Relaxed structures from a DFT study of these cases:
- tricarbonyl(trimethylenemethane)ruthenium adsorbed on a full inhibitor layer of 3-hexyne (bound by hexyne + H* → C6H11*; 2.8 per nm²) on Cu2O(100) with 5.6 bridging OH per nm² (a model of copper's native oxide)
- the reaction Ru(tmm)(CO)3 → Ru(tmm)(CO)2* + CO (Ru(tmm)(CO)3 = tricarbonyl(trimethylenemethane)ruthenium) at a full inhibitor layer of 3-hexyne (bound by hexyne + H* → C6H11*; 2.8 per nm²) on Cu2O(100) with 5.6 bridging OH per nm² (a model of copper's native oxide)
- the reaction O-H* + Ru(tmm)(CO)3 → O-Ru(CO)3(tmm·H)* (Ru(tmm)(CO)3 = tricarbonyl(trimethylenemethane)ruthenium) at a full inhibitor layer of 3-hexyne (bound by hexyne + H* → C6H11*; 2.8 per nm²) on Cu2O(100) with 5.6 bridging OH per nm² (a model of copper's native oxide)
- tricarbonyl(trimethylenemethane)ruthenium adsorbed on a full inhibitor layer of 3-hexyne (bound by hexyne + H* → C6H11*; 2.8 per nm²), less one molecule per cell, on Cu2O(100) with 5.6 bridging OH per nm² (a model of copper's native oxide)
- the reaction O-H* + Ru(tmm)(CO)3 → O-Ru(CO)3(tmm·H)* (Ru(tmm)(CO)3 = tricarbonyl(trimethylenemethane)ruthenium) at a full inhibitor layer of 3-hexyne (bound by hexyne + H* → C6H11*; 2.8 per nm²), less one molecule per cell, on Cu2O(100) with 5.6 bridging OH per nm² (a model of copper's native oxide)
- the reaction Ru(tmm)(CO)3 → Ru(tmm)(CO)2* + CO (Ru(tmm)(CO)3 = tricarbonyl(trimethylenemethane)ruthenium) at a full inhibitor layer of 3-hexyne (bound by hexyne + H* → C6H11*; 2.8 per nm²), less one molecule per cell, on Cu2O(100) with 5.6 bridging OH per nm² (a model of copper's native oxide)

They can include metastable forms and reference structures, such as a clean host or a free molecule. Learned potentials proposed many of the starting structures, and made any amorphous part.

A slab (C25Cu64H52O43Ru), relaxed in r2SCAN+rVV10 with the first 56 atoms held:
185
Lattice="11.9648 0 0 0 11.9648 0 0 0 30" pbc="T T F"
H 2.984 0.804 6.008
H 8.967 0.816 6.012
H 5.975 3.802 6.002
H 11.955 3.81 6.005
H 2.991 6.791 6.003
H 8.97 6.787 6
H 5.982 9.79 6.003
H 11.963 9.783 6.015
O 5.976 2.989 6.521
O 11.957 2.994 6.521
O 2.989 5.976 6.522
O 8.971 5.975 6.521
O 5.98 8.975 6.521
O 11.962 8.967 6.53
O 2.984 11.954 6.526
O 8.966 11.963 6.525
Cu 1.565 0.014 7.71
Cu 4.402 0.014 7.711
Cu 7.549 0.019 7.712
Cu 10.384 0.017 7.71
Cu 1.411 3.013 7.706
Cu 4.558 3.011 7.706
Cu 7.394 3.013 7.707
Cu 10.54 3.014 7.707
Cu 1.57 6.001 7.707
Cu 4.406 5.999 7.709
Cu 7.552 5.999 7.706
Cu 10.388 6.001 7.708
Cu 1.416 8.988 7.714
Cu 4.563 8.997 7.707
Cu 7.397 8.995 7.708
Cu 10.542 8.988 7.713
O 5.975 0.001 8.656
O 2.984 2.989 8.651
O 8.967 2.991 8.653
O 5.98 5.982 8.652
O 11.962 5.983 8.652
O 2.992 8.972 8.655
O 8.968 8.971 8.656
O 11.957 11.963 8.655
Cu 2.983 1.487 9.713
Cu 5.978 1.505 9.71
Cu 8.969 1.488 9.714
Cu 11.959 1.503 9.708
Cu 2.985 4.491 9.708
Cu 5.98 4.481 9.716
Cu 8.97 4.493 9.71
Cu 11.96 4.482 9.714
Cu 2.989 7.469 9.715
Cu 5.978 7.486 9.708
Cu 8.969 7.469 9.718
Cu 11.961 7.485 9.71
Cu 2.986 10.476 9.71
Cu 5.977 10.463 9.717
Cu 8.969 10.476 9.71
Cu 11.958 10.46 9.715
O 2.958 0.002 10.81
O 6.003 2.988 10.777
O 11.948 2.988 10.781
O 2.986 5.983 10.789
O 9.03 5.978 10.796
O 0.065 8.967 10.794
O 5.916 8.967 10.791
O 8.921 11.962 10.784
Cu 1.501 3.042 11.81
Cu 10.454 2.985 11.849
Cu 7.449 8.912 11.808
Cu 7.414 11.928 11.844
Cu 10.421 11.908 11.844
Cu 1.462 -0.001 11.875
Cu 4.529 2.98 11.857
Cu 7.482 3 11.859
Cu 1.531 5.961 11.906
Cu 4.471 5.981 11.869
Cu 7.522 5.954 11.853
Cu 10.525 5.962 11.883
Cu 10.527 8.92 11.852
Cu 1.506 9.035 11.938
Cu 4.456 9.012 11.917
Cu 4.454 11.94 11.868
O 8.975 8.894 12.83
O 8.968 3.019 12.929
O 3.013 3.105 12.861
O 5.995 5.908 12.883
O 5.935 11.907 12.945
O 11.916 11.867 12.911
O 0.05 5.911 12.983
O 2.985 9.117 13.025
Cu 8.848 10.511 13.711
Cu 8.883 1.398 13.797
Cu 6.106 1.541 13.842
Cu 11.639 1.494 13.813
Cu 9.046 7.357 13.843
Cu 11.837 4.325 13.905
Cu 6.047 4.355 13.858
Cu 3.01 4.643 13.87
Cu 9.075 4.574 13.895
Cu 6.166 7.45 13.85
Cu 0.137 7.536 13.859
Cu 2.912 7.507 13.906
Cu 6.066 10.297 13.855
Cu 11.859 10.305 13.878
Cu 2.384 1.86 14.026
Cu 3.379 10.447 14.274
O 8.685 11.908 14.923
O 6.012 2.94 15.047
O 11.472 2.902 15.033
O 6.353 8.865 15.011
O 9.166 5.983 15.079
O 2.908 6.054 15.076
O 0.152 8.936 15.106
H 4.202 0.589 15.178
O 1.712 0.877 15.425
H 10.036 6.035 15.494
H 9.632 9.526 15.513
H 9.392 11.878 15.581
H 0.192 2.739 15.697
H 6.762 2.958 15.656
H 5.659 8.772 15.678
C 3.77 11.701 15.726
C 2.406 11.958 16.043
H 8.673 2.398 16.178
H 4.425 4.191 16.157
C 11.374 8.656 16.234
H 1.877 3.932 16.307
C 3.535 6.101 16.29
H 3.546 8.176 16.295
H 5.647 10.873 16.345
H 0.053 5.921 16.387
C 10.091 9.012 16.36
H 11.63 11.678 16.52
O 6.826 5.879 16.712
C 4.71 11.195 16.809
C 3.806 4.748 16.872
C 3.836 7.282 16.857
H 1.657 10.172 16.902
H 10.346 3.906 16.98
H 1.254 7.989 17.047
H 7.826 10.38 17.053
C 8.448 2.088 17.197
C 2.545 3.937 17.174
C 1.685 11.236 17.156
H 5.427 1.201 17.319
H 7.81 1.218 17.3
C 11.782 6.421 17.336
C 0.19 7.899 17.273
H 8.474 7.981 17.271
H 4.296 10.311 17.307
H 2.805 2.901 17.404
C 7.318 5.094 17.381
C 0.282 11.76 17.418
C 9.192 8.771 17.529
H 10.719 6.292 17.551
H 0.299 0.846 17.715
C 5.028 0.321 17.83
H 4.397 4.851 17.782
C 8.409 10.029 17.908
C 10.15 3.581 17.994
H 1.998 4.354 18.021
H 0.382 5.908 18.115
H 5.292 8.211 18.108
H 2.297 11.308 18.062
C 9.45 2.351 18.182
C 4.449 7.512 18.203
H 9.084 10.836 18.208
H 11.766 11.184 18.21
H 0.026 8.354 18.256
H 4.138 0.642 18.376
H 9.761 8.407 18.39
Ru 7.997 3.784 18.613
H 4.88 6.588 18.595
H 5.766 11.95 18.564
H 7.721 9.835 18.735
H 10.847 3.908 18.757
H 3.001 9.001 18.859
C 6.267 3.273 19.242
C 3.454 8.075 19.221
H 2.644 7.364 19.395
C 9.085 2.045 19.528
H 8.448 1.189 19.714
O 5.254 2.967 19.679
C 8.346 5.056 19.99
H 3.938 8.288 20.177
H 9.758 2.325 20.329
O 8.605 5.817 20.805

A slab (C25Cu64H52O43Ru), relaxed in r2SCAN+rVV10 with the first 56 atoms held:
185
Lattice="11.9648 0 0 0 11.9648 0 0 0 30" pbc="T T F"
H 2.984 0.804 6.008
H 8.967 0.816 6.012
H 5.975 3.802 6.002
H 11.955 3.81 6.005
H 2.991 6.791 6.003
H 8.97 6.787 6
H 5.982 9.79 6.003
H 11.963 9.783 6.015
O 5.976 2.989 6.521
O 11.957 2.994 6.521
O 2.989 5.976 6.522
O 8.971 5.975 6.521
O 5.98 8.975 6.521
O 11.962 8.967 6.53
O 2.984 11.954 6.526
O 8.966 11.963 6.525
Cu 1.565 0.014 7.71
Cu 4.402 0.014 7.711
Cu 7.549 0.019 7.712
Cu 10.384 0.017 7.71
Cu 1.411 3.013 7.706
Cu 4.558 3.011 7.706
Cu 7.394 3.013 7.707
Cu 10.54 3.014 7.707
Cu 1.57 6.001 7.707
Cu 4.406 5.999 7.709
Cu 7.552 5.999 7.706
Cu 10.388 6.001 7.708
Cu 1.416 8.988 7.714
Cu 4.563 8.997 7.707
Cu 7.397 8.995 7.708
Cu 10.542 8.988 7.713
O 5.975 0.001 8.656
O 2.984 2.989 8.651
O 8.967 2.991 8.653
O 5.98 5.982 8.652
O 11.962 5.983 8.652
O 2.992 8.972 8.655
O 8.968 8.971 8.656
O 11.957 11.963 8.655
Cu 2.983 1.487 9.713
Cu 5.978 1.505 9.71
Cu 8.969 1.488 9.714
Cu 11.959 1.503 9.708
Cu 2.985 4.491 9.708
Cu 5.98 4.481 9.716
Cu 8.97 4.493 9.71
Cu 11.96 4.482 9.714
Cu 2.989 7.469 9.715
Cu 5.978 7.486 9.708
Cu 8.969 7.469 9.718
Cu 11.961 7.485 9.71
Cu 2.986 10.476 9.71
Cu 5.977 10.463 9.717
Cu 8.969 10.476 9.71
Cu 11.958 10.46 9.715
O 5.923 2.99 10.787
O 11.948 2.988 10.783
O 3.075 5.983 10.791
O 8.883 5.98 10.794
O 0.073 8.97 10.798
O 5.912 8.971 10.781
O 3.058 11.958 10.789
O 8.967 11.961 10.789
Cu 1.486 2.997 11.85
Cu 4.403 3.014 11.823
Cu 7.437 2.983 11.819
Cu 10.419 3.004 11.816
Cu 1.555 6.02 11.811
Cu 10.434 6.003 11.784
Cu 7.442 8.968 11.801
Cu 10.517 8.953 11.836
Cu 10.511 11.915 11.794
Cu 7.495 0.126 11.892
Cu 7.417 5.863 11.916
Cu 1.54 8.997 11.92
Cu 4.456 9.03 11.907
Cu 1.597 11.939 11.905
Cu 4.485 0.119 11.965
Cu 4.494 5.858 11.961
O 0.009 6.052 12.79
O 8.964 8.954 12.829
O 2.958 3.045 12.946
O 8.916 3.019 12.893
O 0.04 11.833 12.871
O 6.023 0.254 12.99
O 5.967 5.698 13.04
O 3.007 9.116 13.03
Cu 2.95 1.259 13.679
Cu 11.906 1.516 13.684
Cu 11.957 4.472 13.729
Cu 6.002 7.443 13.676
Cu 6.072 10.511 13.683
Cu 9.172 1.442 13.795
Cu 2.766 4.625 13.844
Cu 9.069 4.586 13.826
Cu 9.106 7.424 13.826
Cu 0.063 7.607 13.779
Cu 9.182 10.519 13.758
Cu 5.8 1.863 13.875
Cu 2.967 10.814 13.911
Cu 2.979 7.532 13.956
Cu 11.962 10.351 13.964
O 6.091 8.974 14.715
O 11.818 2.993 14.801
Cu 6.222 5.236 14.925
O 9.506 11.951 14.879
O 5.527 3.354 14.998
O 2.816 6.039 15.045
O 9.104 6.007 15.005
H 4.566 3.387 15.133
O 0.107 8.908 15.123
H 6.881 8.978 15.27
H 0.625 2.832 15.372
H 4.184 0.23 15.582
H 9.888 5.944 15.562
H 8.889 11.895 15.618
O 2.109 1.637 15.676
C 3.283 11.576 15.714
H 4.251 9.671 15.826
H 11.706 6.65 15.86
O 6.873 11.535 16.043
C 2.215 0.481 16.163
C 6.708 0.708 16.231
C 6.658 6.26 16.304
C 11.432 8.668 16.318
H 11.372 0.883 16.423
H 2.485 3.847 16.364
H 1.071 4.838 16.367
C 2.85 5.924 16.411
H 10.71 10.589 16.372
C 3.587 10.273 16.453
H 3.98 7.628 16.551
H 2.67 9.684 16.568
C 8.271 3.026 16.679
O 9.374 3.342 16.798
C 11.709 7.264 16.778
Ru 6.481 2.439 16.858
C 2.052 4.732 16.852
C 10.763 9.656 16.93
H 0.973 10.954 17.013
C 3.506 6.843 17.139
O 6.942 7.003 17.123
H 0.793 7.223 17.095
C 1.24 0.033 17.214
C 11.962 0.896 17.341
H 0.248 1.935 17.549
H 3.732 2.659 17.524
H 9.754 6.796 17.624
H 8.105 9.939 17.74
H 5.194 11.034 17.697
H 10.962 5.52 17.792
C 10.811 6.602 17.817
C 4.289 10.44 17.805
C 4.55 2.079 17.933
H 5.082 4.698 17.906
H 8.954 11.47 17.965
H 4.34 1.04 18.135
H 1.792 0.003 18.163
H 11.33 0.533 18.153
H 4.59 9.468 18.198
C 5.87 4.071 18.312
C 1.847 4.447 18.332
C 10.189 9.715 18.311
C 8.852 10.451 18.35
H 1.171 3.598 18.441
C 3.626 6.984 18.63
H 3.653 10.914 18.555
C 5.565 2.736 18.689
H 10.068 8.725 18.744
H 2.419 8.802 18.737
H 2.773 4.188 18.842
H 6.698 4.582 18.788
H 1.393 5.292 18.85
H 11.034 6.934 18.831
H 4.603 7.431 18.841
C 6.721 1.91 18.942
H 10.895 10.244 18.968
H 3.641 6.019 19.132
H 6.568 0.858 19.154
H 1.569 7.354 19.249
C 2.537 7.857 19.268
H 7.58 2.359 19.427
H 8.468 10.523 19.37
H 2.778 8.081 20.31

A slab (C24Cu64H52O42Ru), relaxed in r2SCAN+rVV10 with the first 56 atoms held:
183
Lattice="11.9648 0 0 0 11.9648 0 0 0 30" pbc="T T F"
H 2.984 0.804 6.008
H 8.967 0.816 6.012
H 5.975 3.802 6.002
H 11.955 3.81 6.005
H 2.991 6.791 6.003
H 8.97 6.787 6
H 5.982 9.79 6.003
H 11.963 9.783 6.015
O 5.976 2.989 6.521
O 11.957 2.994 6.521
O 2.989 5.976 6.522
O 8.971 5.975 6.521
O 5.98 8.975 6.521
O 11.962 8.967 6.53
O 2.984 11.954 6.526
O 8.966 11.963 6.525
Cu 1.565 0.014 7.71
Cu 4.402 0.014 7.711
Cu 7.549 0.019 7.712
Cu 10.384 0.017 7.71
Cu 1.411 3.013 7.706
Cu 4.558 3.011 7.706
Cu 7.394 3.013 7.707
Cu 10.54 3.014 7.707
Cu 1.57 6.001 7.707
Cu 4.406 5.999 7.709
Cu 7.552 5.999 7.706
Cu 10.388 6.001 7.708
Cu 1.416 8.988 7.714
Cu 4.563 8.997 7.707
Cu 7.397 8.995 7.708
Cu 10.542 8.988 7.713
O 5.975 0.001 8.656
O 2.984 2.989 8.651
O 8.967 2.991 8.653
O 5.98 5.982 8.652
O 11.962 5.983 8.652
O 2.992 8.972 8.655
O 8.968 8.971 8.656
O 11.957 11.963 8.655
Cu 2.983 1.487 9.713
Cu 5.978 1.505 9.71
Cu 8.969 1.488 9.714
Cu 11.959 1.503 9.708
Cu 2.985 4.491 9.708
Cu 5.98 4.481 9.716
Cu 8.97 4.493 9.71
Cu 11.96 4.482 9.714
Cu 2.989 7.469 9.715
Cu 5.978 7.486 9.708
Cu 8.969 7.469 9.718
Cu 11.961 7.485 9.71
Cu 2.986 10.476 9.71
Cu 5.977 10.463 9.717
Cu 8.969 10.476 9.71
Cu 11.958 10.46 9.715
O 8.978 -0.001 10.784
O 5.941 2.989 10.793
O 11.939 2.988 10.783
O 3.025 5.984 10.785
O 8.887 5.976 10.785
O 0.09 8.97 10.799
O 5.915 8.971 10.799
O 3.054 11.96 10.785
Cu 1.498 3.018 11.823
Cu 10.417 3.003 11.829
Cu 1.51 6.036 11.809
Cu 10.405 6.01 11.814
Cu 10.533 8.946 11.833
Cu 7.442 8.966 11.829
Cu 10.508 11.914 11.801
Cu 4.491 0.013 11.946
Cu 7.505 0.015 11.88
Cu 4.438 3.028 11.853
Cu 7.406 2.982 11.898
Cu 4.466 6.023 11.916
Cu 7.414 5.97 11.887
Cu 1.545 9.049 11.937
Cu 1.593 11.937 11.9
Cu 4.477 9.066 11.954
O 11.943 6.081 12.807
O 8.987 8.93 12.833
O 8.927 3.006 12.917
O 2.96 3.065 12.931
O 0.037 11.825 12.866
O 6.032 0.004 12.971
O 5.946 5.994 12.997
O 3.007 9.251 13.051
Cu 2.956 1.249 13.611
Cu 0.019 1.505 13.673
Cu 0.04 4.491 13.71
Cu 9.15 1.426 13.824
Cu 5.743 1.602 13.834
Cu 8.883 4.596 13.835
Cu 2.853 4.671 13.823
Cu 0.036 7.607 13.823
Cu 9.167 10.487 13.784
Cu 5.66 4.445 13.933
Cu 8.93 7.408 13.855
Cu 2.919 7.649 13.941
Cu 6.083 7.554 13.941
Cu 6.184 10.379 13.884
Cu 11.952 10.368 13.978
Cu 3.016 10.835 14.102
O 0.03 2.995 14.755
O 9.462 11.925 14.9
O 8.738 6.003 15.028
O 2.734 6.126 14.976
O 5.391 2.983 15.066
O 0.07 8.929 15.129
O 6.219 8.98 15.095
H 0.854 2.873 15.261
H 4.454 2.883 15.308
H 4.358 0.289 15.612
H 7.064 8.969 15.563
H 8.849 11.862 15.642
O 2.409 1.853 15.69
H 9.437 5.939 15.69
C 3.428 11.708 15.83
H 11.455 6.738 15.88
C 2.419 0.706 16.216
H 4.449 9.873 16.197
H 11.503 0.955 16.319
H 1.039 4.905 16.327
H 2.493 3.974 16.408
C 2.78 6.059 16.35
H 3.899 7.772 16.414
C 11.489 8.761 16.377
C 8.392 3.086 16.537
H 11.018 10.76 16.492
O 9.503 3.399 16.593
O 7.053 11.582 16.583
C 6.856 0.76 16.663
C 3.692 10.48 16.699
C 2.013 4.864 16.835
C 11.576 7.323 16.808
H 2.796 9.854 16.759
Ru 6.616 2.589 16.921
C 3.424 7.015 17.035
H 0.646 7.124 17.107
C 11.035 9.827 17.051
C 0.104 1.156 17.231
C 1.406 0.372 17.276
H 0.273 2.23 17.27
H 5.281 5.073 17.307
H 1.22 11.259 17.262
H 3.91 3.004 17.672
H 9.595 7.197 17.699
C 6.088 4.581 17.842
H 10.538 5.697 17.767
C 10.597 6.786 17.847
H 11.441 0.884 18.081
H 6.949 5.193 18.083
C 4.213 10.797 18.107
H 5.026 11.518 18.06
H 1.917 0.566 18.229
C 4.763 2.574 18.183
H 8.498 9.917 18.245
H 9.203 11.529 18.243
C 1.784 4.649 18.324
H 1.139 3.78 18.464
C 3.584 7.196 18.518
C 10.656 9.937 18.493
C 5.814 3.43 18.631
H 4.601 9.895 18.583
H 4.58 1.65 18.718
H 4.545 7.695 18.68
H 2.319 8.973 18.665
C 9.269 10.54 18.703
H 1.286 5.5 18.787
H 3.438 11.201 18.76
H 2.708 4.456 18.867
H 10.9 7.009 18.87
C 6.992 2.702 19.045
H 3.669 6.24 19.033
H 10.725 8.976 19
H 11.392 10.583 18.991
H 1.532 7.498 19.196
C 2.484 8.031 19.188
H 7.878 3.264 19.317
H 6.858 1.766 19.575
H 9.037 10.649 19.765
H 2.746 8.26 20.224

A slab (C18Cu64H46O40), relaxed in r2SCAN+rVV10 with the first 56 atoms held:
168
Lattice="11.9648 0 0 0 11.9648 0 0 0 27.5" pbc="T T F"
H 2.984 0.804 6.008
H 8.967 0.816 6.012
H 5.975 3.802 6.002
H 11.955 3.81 6.005
H 2.991 6.791 6.003
H 8.97 6.787 6
H 5.982 9.79 6.003
H 11.963 9.783 6.015
O 5.976 2.989 6.521
O 11.957 2.994 6.521
O 2.989 5.976 6.522
O 8.971 5.975 6.521
O 5.98 8.975 6.521
O 11.962 8.967 6.53
O 2.984 11.954 6.526
O 8.966 11.963 6.525
Cu 1.565 0.014 7.71
Cu 4.402 0.014 7.711
Cu 7.549 0.019 7.711
Cu 10.384 0.017 7.71
Cu 1.411 3.013 7.706
Cu 4.558 3.011 7.706
Cu 7.394 3.013 7.707
Cu 10.54 3.014 7.707
Cu 1.57 6.001 7.706
Cu 4.406 5.999 7.708
Cu 7.552 5.999 7.706
Cu 10.388 6.001 7.708
Cu 1.416 8.988 7.714
Cu 4.563 8.997 7.706
Cu 7.397 8.995 7.708
Cu 10.542 8.988 7.713
O 5.975 0.001 8.656
O 2.984 2.989 8.651
O 8.967 2.991 8.653
O 5.98 5.982 8.652
O 11.962 5.983 8.652
O 2.992 8.972 8.655
O 8.968 8.971 8.656
O 11.957 11.963 8.655
Cu 2.983 1.487 9.713
Cu 5.978 1.505 9.71
Cu 8.969 1.488 9.714
Cu 11.959 1.503 9.708
Cu 2.985 4.491 9.708
Cu 5.98 4.481 9.716
Cu 8.97 4.493 9.71
Cu 11.96 4.482 9.714
Cu 2.989 7.469 9.715
Cu 5.978 7.486 9.708
Cu 8.969 7.469 9.718
Cu 11.961 7.485 9.71
Cu 2.986 10.476 9.71
Cu 5.977 10.463 9.717
Cu 8.969 10.476 9.71
Cu 11.958 10.46 9.715
O 2.951 0.001 10.812
O 5.995 2.99 10.775
O 11.94 2.987 10.777
O 2.97 5.983 10.784
O 8.994 5.98 10.796
O 0.078 8.966 10.798
O 5.937 8.968 10.799
O 8.961 11.961 10.788
Cu 1.49 2.987 11.807
Cu 7.485 2.99 11.838
Cu 10.444 2.973 11.838
Cu 7.48 5.969 11.848
Cu 7.471 8.929 11.826
Cu 4.522 2.933 11.855
Cu 1.502 5.915 11.878
Cu 10.48 5.948 11.887
Cu 4.451 5.981 11.857
Cu 10.551 8.909 11.882
Cu 4.472 9.039 11.924
Cu 1.464 11.937 11.893
Cu 7.456 11.933 11.851
Cu 10.456 11.875 11.857
Cu 4.456 11.95 11.86
Cu 1.523 9.041 11.951
O 3 2.995 12.856
O 8.962 3.004 12.917
O 0.021 5.867 12.949
O 5.956 5.934 12.893
O 8.995 8.903 12.862
O 5.952 11.933 12.916
O 3.006 9.167 13.044
O 11.935 11.802 12.951
Cu 0.195 7.533 13.737
Cu 8.92 1.4 13.821
Cu 11.634 1.459 13.803
Cu 6.131 1.571 13.807
Cu 3.043 4.59 13.767
Cu 6.073 10.329 13.837
Cu 8.942 10.509 13.774
Cu 11.732 4.309 13.89
Cu 6.066 4.376 13.859
Cu 8.909 4.563 13.89
Cu 8.95 7.37 13.886
Cu 6.095 7.485 13.857
Cu 3.033 7.555 13.922
Cu 11.867 10.236 13.925
Cu 2.347 1.762 14.022
Cu 3.434 10.49 14.298
O 11.367 2.874 14.997
O 6.147 2.957 15.045
O 3.044 6.017 14.965
O 6.331 8.902 15.009
O 8.855 11.926 14.981
O 8.889 5.958 15.096
O 0.167 8.827 15.116
H 4.188 0.632 15.338
O 1.659 0.778 15.414
H 7.01 2.953 15.48
H 8.035 6.005 15.543
H 9.64 11.954 15.543
H 0.064 2.772 15.693
H 5.641 8.875 15.685
H 9.786 9.7 15.756
C 3.759 11.704 15.818
H 4.018 3.83 15.954
H 6.577 11.428 15.986
C 2.365 11.873 16.043
H 0.707 6.685 16.15
C 11.282 8.288 16.058
H 1.489 4.177 16.158
C 3.555 5.887 16.222
C 10.077 8.813 16.319
H 11.604 11.327 16.333
H 3.786 7.936 16.534
C 3.558 4.472 16.717
C 11.868 7.097 16.771
H 11.104 6.319 16.861
H 8.119 8.219 16.855
H 1.722 10.024 16.857
C 4.631 11.158 16.947
C 6.05 11.705 16.903
H 6.037 0.832 16.955
C 2.139 3.983 17.018
C 3.923 6.942 16.966
H 4.651 10.065 16.954
C 1.636 11.087 17.105
H 2.129 2.909 17.222
C 9.095 8.345 17.343
C 0.179 11.482 17.271
H 0.08 0.569 17.547
H 4.181 4.385 17.608
H 9.381 7.365 17.734
H 6.638 11.328 17.742
H 1.715 4.508 17.877
H 4.194 11.435 17.915
H 11.666 10.869 18.035
H 1.264 8.19 18.069
H 8.692 10.336 18.101
H 2.176 11.214 18.05
C 0.467 7.448 18.15
H 5.759 8.546 18.326
C 4.41 6.846 18.388
H 5.208 6.098 18.464
C 8.936 9.345 18.492
H 0.891 6.564 18.633
H 11.655 7.852 18.801
C 4.93 8.17 18.932
H 4.144 8.929 18.931
H 3.606 6.489 19.045
H 9.862 9.437 19.065
H 8.139 9.046 19.178
H 5.289 8.061 19.957

A slab (C25Cu64H52O43Ru), relaxed in r2SCAN+rVV10 with the first 56 atoms held:
185
Lattice="11.9648 0 0 0 11.9648 0 0 0 30" pbc="T T F"
H 2.984 0.804 6.008
H 8.967 0.816 6.012
H 5.975 3.802 6.002
H 11.955 3.81 6.005
H 2.991 6.791 6.003
H 8.97 6.787 6
H 5.982 9.79 6.003
H 11.963 9.783 6.015
O 5.976 2.989 6.521
O 11.957 2.994 6.521
O 2.989 5.976 6.522
O 8.971 5.975 6.521
O 5.98 8.975 6.521
O 11.962 8.967 6.53
O 2.984 11.954 6.526
O 8.966 11.963 6.525
Cu 1.565 0.014 7.71
Cu 4.402 0.014 7.711
Cu 7.549 0.019 7.712
Cu 10.384 0.017 7.71
Cu 1.411 3.013 7.706
Cu 4.558 3.011 7.706
Cu 7.394 3.013 7.707
Cu 10.54 3.014 7.707
Cu 1.57 6.001 7.707
Cu 4.406 5.999 7.709
Cu 7.552 5.999 7.706
Cu 10.388 6.001 7.708
Cu 1.416 8.988 7.714
Cu 4.563 8.997 7.707
Cu 7.397 8.995 7.708
Cu 10.542 8.988 7.713
O 5.975 0.001 8.656
O 2.984 2.989 8.651
O 8.967 2.991 8.653
O 5.98 5.982 8.652
O 11.962 5.983 8.652
O 2.992 8.972 8.655
O 8.968 8.971 8.656
O 11.957 11.963 8.655
Cu 2.983 1.487 9.713
Cu 5.978 1.505 9.71
Cu 8.969 1.488 9.714
Cu 11.959 1.503 9.708
Cu 2.985 4.491 9.708
Cu 5.98 4.481 9.716
Cu 8.97 4.493 9.71
Cu 11.96 4.482 9.714
Cu 2.989 7.469 9.715
Cu 5.978 7.486 9.708
Cu 8.969 7.469 9.718
Cu 11.961 7.485 9.71
Cu 2.986 10.476 9.71
Cu 5.977 10.463 9.717
Cu 8.969 10.476 9.71
Cu 11.958 10.46 9.715
O 0.129 2.988 10.769
O 5.961 2.986 10.794
O 3.077 5.984 10.804
O 8.866 5.979 10.798
O 0.063 8.968 10.791
O 5.856 8.97 10.769
O 3.002 11.963 10.81
O 8.892 11.963 10.78
Cu 7.403 8.918 11.743
Cu 7.495 3.026 11.803
Cu 10.549 3.038 11.752
Cu 1.554 6.016 11.832
Cu 10.419 6.005 11.799
Cu 10.483 8.92 11.789
Cu 10.444 11.904 11.771
Cu 4.452 0.132 11.927
Cu 7.397 0.118 11.862
Cu 4.498 3.032 11.893
Cu 1.608 3.076 11.862
Cu 7.394 5.829 11.927
Cu 1.495 9.015 11.945
Cu 4.426 8.966 11.918
Cu 1.495 11.912 11.851
Cu 4.488 5.825 11.985
O 9.043 3.123 12.783
O 0.002 6.036 12.809
O 8.92 8.898 12.754
O 11.934 11.797 12.854
O 5.936 0.249 12.992
O 3.06 3.165 13.014
O 2.974 9.045 13.037
O 5.944 5.669 13.101
Cu 6.157 7.435 13.641
Cu 8.939 10.523 13.618
Cu 9.056 1.51 13.67
Cu 11.78 1.483 13.679
Cu 11.888 4.452 13.742
Cu 6.101 10.502 13.685
Cu 9.064 4.631 13.838
Cu 8.987 7.393 13.805
Cu 11.851 7.576 13.82
Cu 11.646 10.294 13.883
Cu 2.514 1.693 13.95
Cu 2.694 4.701 13.97
Cu 2.684 7.533 14.019
Cu 6.429 1.671 14.072
Cu 6.412 4.268 14.249
Cu 3.549 10.336 14.245
O 6.397 8.956 14.677
O 9.056 0.016 14.765
O 11.689 2.956 14.812
O 9.129 6.03 15.05
O 11.66 8.908 15.125
O 1.844 0.521 15.19
H 4.397 0.468 15.22
O 2.384 6.112 15.164
H 9.919 11.95 15.204
O 7.054 2.887 15.27
H 5.796 8.902 15.431
H 0.431 2.875 15.465
H 8.338 6.048 15.602
C 3.971 11.553 15.719
H 9.443 10.086 15.872
H 6.812 11.032 15.935
C 2.564 11.639 15.854
O 5.697 6.385 15.982
H 9.597 2.766 16.069
C 5.937 5.252 16.09
C 10.845 8.57 16.182
H 1.193 10.083 16.301
H 2.815 4.015 16.368
H 0.209 6.945 16.403
C 2.656 6.095 16.509
C 9.731 9.244 16.49
H 8.794 1.29 16.647
H 0.326 4.618 16.624
H 3.166 8.102 16.568
H 6.34 0.59 16.663
C 6.274 11.469 16.779
H 4.791 9.92 16.903
C 1.79 10.817 16.853
C 4.826 11.013 16.858
H 0.147 0.246 17.048
C 9.3 2.203 16.953
C 11.368 7.407 16.978
C 2.449 4.738 17.108
H 9.144 4.861 17.083
H 10.585 6.653 17.085
C 4.811 2.62 17.222
Ru 6.393 3.679 17.186
C 3.043 7.196 17.166
H 7.785 8.933 17.259
O 3.886 1.985 17.448
H 10.215 1.929 17.493
C 0.999 4.392 17.453
H 2.476 10.254 17.489
C 8.816 8.945 17.635
H 0.912 3.328 17.692
H 6.809 11.189 17.687
C 0.855 11.687 17.693
C 8.476 4.417 17.813
H 4.409 11.353 17.814
C 8.461 3.006 17.886
H 3.069 4.621 17.998
H 9.006 7.945 18.039
H 0.659 8.631 18.249
H 1.412 0.47 18.262
H 0.653 4.955 18.32
C 11.893 7.827 18.349
H 5.515 7.316 18.403
H 8.834 10.995 18.351
H 0.286 11.07 18.39
H 7.456 1.264 18.615
C 3.343 7.299 18.629
C 7.526 2.342 18.701
H 8.282 5.019 18.694
H 4.809 8.908 18.659
C 5.817 4.478 18.753
C 8.921 9.984 18.758
H 0.42 6.995 18.855
C 4.736 7.857 18.941
H 11.087 8.182 18.99
H 3.226 6.322 19.105
H 2.607 7.949 19.117
H 9.889 9.926 19.257
H 8.138 9.848 19.508
H 7.234 2.748 19.661
O 5.447 4.923 19.745
H 4.948 7.786 20.01
